Relaxed structures: Zn0.125Cd0.875Te/MgSe0.5Te0.5 on Zn0.25Cd0.75Te(001)

Each layer is strained to the substrate's lattice, and an alloy is one quasirandom cell.

Bulk MgSe0.5Te0.5, strained in its (001) plane (16 Mg, 8 Se and 8 Te atoms), relaxed in r2SCAN+rVV10:
32
Lattice="9.0764 0 0 0 9.0764 0 0 0 11.6447" pbc="T T T"
Mg 8.958 4.414 0.765
Mg 9.071 0.142 0.893
Mg 4.676 4.512 0.864
Mg 4.54 0.003 1.017
Se 6.848 0.041 2.265
Se 2.227 0.057 2.26
Te 2.239 4.502 2.267
Se 6.853 4.493 2.275
Mg 6.925 6.811 3.509
Mg 6.813 2.261 3.634
Mg 2.128 6.947 3.636
Mg 2.265 2.154 3.777
Se 4.585 2.218 5.002
Se 9.031 2.232 5.012
Te 4.572 6.837 5.009
Se 9.022 6.857 5.026
Mg 9.07 4.536 6.264
Mg 8.934 0.021 6.4
Mg 4.564 4.399 6.403
Mg 4.661 0.114 6.514
Te 2.223 0.027 7.897
Se 6.841 0.05 7.93
Te 2.233 4.487 7.919
Te 6.862 4.51 7.954
Mg 6.833 6.951 9.348
Mg 6.928 2.151 9.462
Mg 2.269 6.804 9.459
Mg 2.127 2.243 9.568
Te 4.565 2.209 10.968
Se 9.03 2.231 10.995
Te 4.587 6.845 10.999
Te 9.048 6.855 11.026

A superlattice of the two layers (20 Cd, 24 Mg, 14 Se, 34 Te and 4 Zn atoms), relaxed in r2SCAN:
96
Lattice="9.0764 0 0 0 9.0764 0 0 0 37.1618" pbc="T T T"
Zn 9.024 0.041 0.734
Cd 4.573 4.435 0.709
Cd 9.046 4.518 0.68
Cd 4.597 0.09 0.787
Te 2.157 0.022 2.243
Te 2.262 4.523 2.316
Te 6.924 0.112 2.396
Te 6.818 4.418 2.43
Cd 2.254 6.836 3.938
Cd 2.238 2.248 3.987
Zn 6.845 2.257 3.991
Cd 6.818 6.813 3.961
Te 4.641 2.263 5.526
Te 8.976 2.273 5.587
Te 0.007 6.801 5.646
Te 4.529 6.807 5.621
Cd 4.553 0.026 7.273
Cd 9.06 0.015 7.293
Cd 4.553 4.507 7.289
Cd 9.063 4.52 7.311
Te 2.271 0.008 8.956
Te 6.803 0.001 8.984
Te 2.265 4.535 8.988
Te 6.811 4.54 9.015
Cd 2.236 2.256 10.671
Cd 6.833 2.254 10.686
Cd 2.234 6.826 10.683
Cd 6.831 6.826 10.692
Te 4.531 2.276 12.315
Te 4.538 6.803 12.337
Te 0 2.174 12.415
Te 9.064 6.916 12.44
Cd 4.543 0.013 14
Zn 9.06 0.025 14.002
Cd 4.567 4.527 14.016
Cd 9.05 4.531 14.006
Te 2.162 9.073 15.544
Te 6.902 0.1 15.591
Te 2.27 4.552 15.65
Te 6.809 4.444 15.737
Zn 6.821 2.22 17.226
Cd 6.827 6.864 17.24
Cd 2.272 2.244 17.271
Cd 2.247 6.842 17.297
Te 4.666 2.219 18.813
Te 8.96 2.24 18.811
Te 4.558 6.847 18.936
Te 9.054 6.837 18.978
Mg 4.676 4.505 20.443
Mg 8.948 4.483 20.45
Mg 9.057 0.062 20.548
Mg 4.562 0.028 20.572
Se 2.255 0.046 21.871
Se 6.825 0.033 21.909
Te 2.266 4.486 21.901
Se 6.82 4.506 21.928
Mg 6.906 6.82 23.187
Mg 6.817 2.254 23.293
Mg 2.165 6.937 23.282
Mg 2.265 2.131 23.417
Se 4.581 2.217 24.672
Se 9.037 2.221 24.675
Te 4.571 6.851 24.712
Se 9.04 6.852 24.669
Mg 9.069 4.532 25.941
Mg 8.953 0.005 26.081
Mg 4.548 4.398 26.08
Mg 4.667 0.135 26.221
Te 2.23 0.044 27.624
Se 6.853 0.044 27.63
Te 2.226 4.492 27.619
Te 6.854 4.496 27.634
Mg 6.808 6.934 29.05
Mg 6.931 2.143 29.181
Mg 2.271 6.806 29.181
Mg 2.144 2.267 29.312
Te 4.579 2.243 30.735
Se 9.031 2.23 30.72
Te 4.584 6.833 30.747
Te 9.032 6.841 30.728
Mg 8.936 4.409 32.14
Mg 9.071 0.125 32.251
Mg 4.674 4.531 32.335
Mg 4.545 0.007 32.405
Se 2.217 0.038 33.647
Se 6.863 0.04 33.647
Te 2.192 4.51 33.686
Se 6.883 4.498 33.723
Mg 6.986 6.845 34.943
Mg 6.848 2.228 35.069
Mg 2.087 6.949 35.074
Mg 2.23 2.137 35.17
Se 4.566 2.234 36.34
Te 4.579 6.829 36.359
Se 9.045 2.13 36.492
Se 9.025 6.955 36.543
